Relaxed structures: Pnma Tl2BeF4(011) on P4mm BaTiO3(100)

1 cell of Tl2BeF4(011) on 6 of BaTiO3(100), with [100] along [010]; the film is strained by +4.7% and +3.6% in the plane and −3.9% along its normal. The learned potential PET-MAD placed the film on the substrate, for up to three pairs of terminations. DFT then relaxed up to 6 Å on each side of the interface, with the rest of the substrate held and the rest of the film rigid, and the same atoms of each slab alone.

The interface (30 Ba, 16 Be, 64 F, 90 O, 30 Ti and 32 Tl atoms), relaxed in r2SCAN+rVV10:
262
Lattice="7.9523 0 0 0 12.1137 0 0 0 53.76" pbc="T T F"
O 1.981 1.968 7.432
O 5.957 1.968 7.432
O 1.981 6.006 7.432
O 5.957 6.006 7.432
O 1.981 10.044 7.432
O 5.957 10.044 7.432
Ba 0.01 0.02 7.477
Ba 3.986 0.02 7.477
Ba 0.01 4.058 7.477
Ba 3.986 4.058 7.477
Ba 0.01 8.096 7.477
Ba 3.986 8.096 7.477
O 3.968 1.98 9.343
O 7.944 1.98 9.343
Ti 2.004 2.074 9.325
Ti 5.98 2.074 9.325
O 1.986 3.969 9.335
O 5.962 3.969 9.335
O 3.968 6.018 9.343
O 7.944 6.018 9.343
Ti 2.004 6.112 9.325
Ti 5.98 6.112 9.325
O 1.986 8.007 9.335
O 5.962 8.007 9.335
O 3.968 10.056 9.343
O 7.944 10.056 9.343
Ti 2.004 10.15 9.325
Ti 5.98 10.15 9.325
O 1.986 12.045 9.335
O 5.962 12.045 9.335
Ba 0.004 0.014 11.383
Ba 3.98 0.014 11.383
O 1.986 1.972 11.372
O 5.962 1.972 11.372
Ba 0.004 4.052 11.383
Ba 3.98 4.052 11.383
O 1.986 6.01 11.372
O 5.962 6.01 11.372
Ba 0.004 8.089 11.383
Ba 3.98 8.089 11.383
O 1.986 10.048 11.372
O 5.962 10.048 11.372
O 0 1.974 13.343
O 3.976 1.974 13.343
Ti 1.988 2.087 13.343
Ti 5.964 2.087 13.343
O 1.988 3.953 13.343
O 5.964 3.953 13.343
O 0 6.012 13.343
O 3.976 6.012 13.343
Ti 1.988 6.125 13.343
Ti 5.964 6.125 13.343
O 1.988 7.991 13.343
O 5.964 7.991 13.343
O 0 10.05 13.343
O 3.976 10.05 13.343
Ti 1.988 10.163 13.343
Ti 5.964 10.163 13.343
O 1.988 12.029 13.343
O 5.964 12.029 13.343
Ba 0 0.013 15.331
Ba 3.976 0.013 15.331
O 1.988 1.974 15.331
O 5.964 1.974 15.331
Ba 0 4.051 15.331
Ba 3.976 4.051 15.331
O 1.988 6.012 15.331
O 5.964 6.012 15.331
Ba 0 8.088 15.331
Ba 3.976 8.088 15.331
O 1.988 10.05 15.331
O 5.964 10.05 15.331
O 0 1.974 17.319
O 3.976 1.974 17.319
Ti 1.988 2.087 17.319
Ti 5.964 2.087 17.319
O 1.988 3.953 17.319
O 5.964 3.953 17.319
O 0 6.012 17.319
O 3.976 6.012 17.319
Ti 1.988 6.125 17.319
Ti 5.964 6.125 17.319
O 1.988 7.991 17.319
O 5.964 7.991 17.319
O 0 10.05 17.319
O 3.976 10.05 17.319
Ti 1.988 10.163 17.319
Ti 5.964 10.163 17.319
O 1.988 12.029 17.319
O 5.964 12.029 17.319
Ba 0 0.013 19.307
Ba 3.976 0.013 19.307
O 1.988 1.974 19.307
O 5.964 1.974 19.307
Ba 0 4.051 19.307
Ba 3.976 4.051 19.307
O 1.988 6.012 19.307
O 5.964 6.012 19.307
Ba 0 8.088 19.307
Ba 3.976 8.088 19.307
O 1.988 10.05 19.307
O 5.964 10.05 19.307
Ti 6.017 6.136 21.246
O 0.029 1.97 21.306
O 4.017 1.965 21.299
Ti 1.926 2.084 21.306
Ti 5.902 2.099 21.258
O 1.994 3.926 21.296
O 5.964 3.941 21.299
O 3.963 6.003 21.297
O 7.911 6.002 21.289
Ti 2.053 6.129 21.325
O 1.996 7.977 21.299
O 5.97 7.977 21.283
O 0.024 10.051 21.29
O 4.026 10.059 21.291
Ti 1.927 10.173 21.323
Ti 5.918 10.193 21.254
O 1.997 12.03 21.293
O 5.983 12.027 21.295
O 1.99 1.962 23.325
O 5.955 1.973 23.284
Ba 0.039 4.057 23.332
O 1.972 5.961 23.264
O 5.954 6.017 23.295
Ba 0.008 8.066 23.303
Ba 3.998 8.119 23.31
O 1.996 10.056 23.262
O 5.99 10.062 23.291
Ba 3.922 12.101 23.345
Ba 0.027 0.013 23.376
Ba 3.962 4.047 23.359
O 2.013 7.984 25.003
Ti 6.036 2.071 25.117
Ti 6.002 6.15 25.131
Ti 5.923 10.177 25.138
O 3.936 6.023 25.229
O 3.936 1.913 25.313
O 7.862 1.986 25.278
Ti 2.087 2.113 25.294
O 1.968 3.903 25.325
O 5.925 3.907 25.315
O 7.868 5.982 25.298
Ti 2.127 6.238 25.272
O 5.971 7.951 25.304
O 0.012 9.987 25.253
O 4.113 10.022 25.306
Ti 1.834 10.084 25.287
O 2.011 11.873 25.299
O 5.957 12.024 25.293
F 1.88 1.748 27.235
Tl 0.011 4.192 27.156
F 2.005 6.681 27.239
F 2.036 9.429 27.175
Tl 4.008 11.87 27.258
Be 2.384 8.067 28.007
Tl 6.521 8.008 28.163
F 6.032 10.524 28.328
Tl 5.211 2.73 28.408
F 3.85 8.113 28.388
F 5.66 5.361 28.492
F 2.85 3.587 28.628
Be 2.023 2.298 28.731
F 0.621 2.565 29.261
F 1.479 8.1 29.252
F 2.789 1.307 29.6
Be 6.219 11.065 29.783
F 5.707 0.403 29.943
Be 5.436 5.325 30.027
Tl 1.288 5.368 29.986
Tl 2.364 10.852 29.971
F 7.73 10.989 30.183
F 3.939 5.362 30.409
F 6.012 3.973 30.575
F 6.16 6.522 30.72
F 5.439 10.154 30.807
Tl 3.752 7.829 31.204
Tl 7.769 1.43 31.37
Tl 7.647 8.747 31.845
Tl 3.772 2.744 31.881
F 2.277 0.335 32.424
F 1.265 6.394 32.431
F 1.379 3.897 32.466
F 2.17 9.955 32.469
Be 1.866 5.187 33.206
F 3.421 5.275 33.246
Be 1.678 11.245 33.205
F 0.122 11.329 33.246
Tl 6.465 5.305 33.281
Tl 5.04 11.362 33.281
F 6.232 2.274 33.402
F 5.262 8.332 33.402
F 1.287 5.148 34.64
F 2.258 11.209 34.639
Tl 1.049 2.119 34.761
F 4.097 2.147 34.798
Be 5.652 2.233 34.836
Tl 2.487 8.176 34.761
F 7.399 8.204 34.79
Be 5.843 8.291 34.835
F 6.252 1.028 35.611
F 6.138 3.523 35.577
F 5.244 7.084 35.609
F 5.348 9.577 35.576
Tl 3.676 4.686 36.112
Tl 7.815 10.741 36.112
Tl 7.66 5.884 36.726
Tl 3.841 11.937 36.731
F 1.265 3.481 37.231
F 2.277 9.536 37.225
F 1.379 0.984 37.267
F 2.17 7.042 37.27
Be 1.866 2.275 38.006
F 3.421 2.362 38.047
Be 1.678 8.332 38.006
F 0.122 8.416 38.047
Tl 6.465 2.392 38.082
Tl 5.04 8.449 38.081
F 5.262 5.42 38.202
F 6.232 11.475 38.202
F 1.287 2.236 39.44
F 2.258 8.296 39.439
Tl 2.487 5.263 39.562
F 7.399 5.291 39.591
Be 5.843 5.378 39.635
Tl 1.049 11.32 39.562
F 4.097 11.348 39.598
Be 5.652 11.434 39.636
F 6.138 0.61 40.377
F 5.244 4.171 40.41
F 5.348 6.664 40.376
F 6.252 10.228 40.412
Tl 3.655 1.811 40.944
Tl 7.835 7.862 40.951
Tl 7.643 2.875 41.697
Tl 3.845 8.924 41.701
F 0.747 0.284 42.007
F 2.794 6.358 42.015
F 2.058 3.957 42.348
F 1.479 10.005 42.356
Tl 5.283 5.487 42.876
Tl 6.201 11.537 42.886
Be 2.028 5.387 42.989
Be 1.518 11.435 42.987
F 0.592 5.933 43.142
F 2.955 11.988 43.141
F 4.96 2.728 43.258
F 6.535 8.781 43.26
F 2.808 5.338 44.338
F 0.742 11.392 44.337
F 7.158 2.055 44.382
F 4.344 8.109 44.388
Tl 2.562 2.112 44.529
Tl 0.969 8.168 44.531
Be 5.732 2.616 44.634
Be 5.764 8.672 44.634
F 5.688 4.027 45.282
F 5.808 10.078 45.276
F 4.971 1.544 45.489
F 6.512 7.601 45.494
Tl 6.995 0.02 46.237
Tl 4.491 6.079 46.248

The strained slab of Pnma Tl2BeF4(011) alone (16 Be, 64 F and 32 Tl atoms), relaxed in r2SCAN+rVV10:
112
Lattice="7.9523 0 0 0 12.1137 0 0 0 33.6" pbc="T T F"
Tl 0.515 4.47 7.111
Tl 3.075 10.525 7.114
F 2.563 2.976 7.795
F 1.026 9.028 7.795
F 1.868 0.503 8.006
F 1.724 6.558 8.006
Be 1.814 1.906 8.645
Be 1.777 7.961 8.645
Tl 4.945 2.374 8.815
Tl 6.598 8.431 8.817
F 0.385 2.456 8.9
F 3.206 8.512 8.899
F 6.824 5.266 8.982
F 4.727 11.318 8.979
F 2.583 1.803 10.028
F 1.01 7.857 10.028
F 4.604 4.61 10.163
F 6.947 10.669 10.163
Be 6.037 5.168 10.316
Be 5.512 11.224 10.314
Tl 1.403 5.075 10.37
Tl 2.193 11.132 10.372
F 5.496 0.526 10.994
F 6.049 6.581 11.001
F 6.816 4.179 11.267
F 4.733 10.237 11.266
Tl 7.835 1.685 11.558
Tl 3.709 7.74 11.564
Tl 3.854 2.668 12.324
Tl 7.688 8.726 12.321
F 2.3 0.321 12.803
F 1.402 3.883 12.845
F 1.288 6.379 12.809
F 2.193 9.941 12.848
Be 1.889 5.173 13.584
F 3.444 5.261 13.624
Be 1.7 11.231 13.584
F 0.145 11.315 13.625
Tl 6.488 5.291 13.66
Tl 5.063 11.347 13.659
F 6.255 2.26 13.78
F 5.285 8.318 13.78
F 1.31 5.134 15.018
F 2.281 11.195 15.017
Tl 1.072 2.105 15.139
Tl 2.51 8.162 15.14
F 4.12 2.132 15.176
Be 5.675 2.219 15.214
F 7.422 8.19 15.168
Be 5.866 8.277 15.213
F 6.275 1.013 15.99
F 6.161 3.509 15.955
F 5.267 7.07 15.988
F 5.371 9.563 15.954
Tl 3.699 4.672 16.491
Tl 7.838 10.727 16.491
Tl 7.683 5.87 17.105
Tl 3.864 11.922 17.109
F 1.402 0.97 17.645
F 1.288 3.466 17.61
F 2.193 7.028 17.648
F 2.3 9.522 17.603
Be 1.889 2.26 18.385
F 3.444 2.348 18.425
Be 1.7 8.318 18.384
F 0.145 8.402 18.425
Tl 6.488 2.378 18.46
Tl 5.063 8.434 18.46
F 5.285 5.405 18.581
F 6.255 11.46 18.581
F 1.31 2.221 19.819
F 2.281 8.282 19.818
Tl 2.51 5.249 19.941
Tl 1.072 11.305 19.94
F 7.422 5.277 19.969
Be 5.866 5.364 20.014
F 4.12 11.333 19.977
Be 5.675 11.42 20.015
F 6.161 0.596 20.756
F 5.267 4.157 20.788
F 5.371 6.65 20.755
F 6.275 10.214 20.79
Tl 3.678 1.797 21.322
Tl 7.857 7.848 21.329
Tl 7.665 2.86 22.076
Tl 3.867 8.91 22.079
F 0.769 0.27 22.386
F 2.817 6.344 22.393
F 2.081 3.943 22.726
F 1.502 9.991 22.734
Tl 5.306 5.473 23.254
Tl 6.224 11.523 23.264
Be 2.051 5.373 23.367
Be 1.541 11.421 23.366
F 0.615 5.919 23.52
F 2.978 11.974 23.519
F 4.983 2.713 23.636
F 6.558 8.767 23.638
F 2.831 5.323 24.716
F 0.764 11.377 24.715
F 7.181 2.04 24.76
F 4.367 8.095 24.766
Tl 2.585 2.098 24.907
Tl 0.992 8.154 24.909
Be 5.755 2.602 25.013
Be 5.787 8.658 25.012
F 5.711 4.012 25.661
F 5.83 10.063 25.654
F 4.994 1.53 25.867
F 6.535 7.587 25.872
Tl 7.018 0.005 26.616
Tl 4.514 6.065 26.626
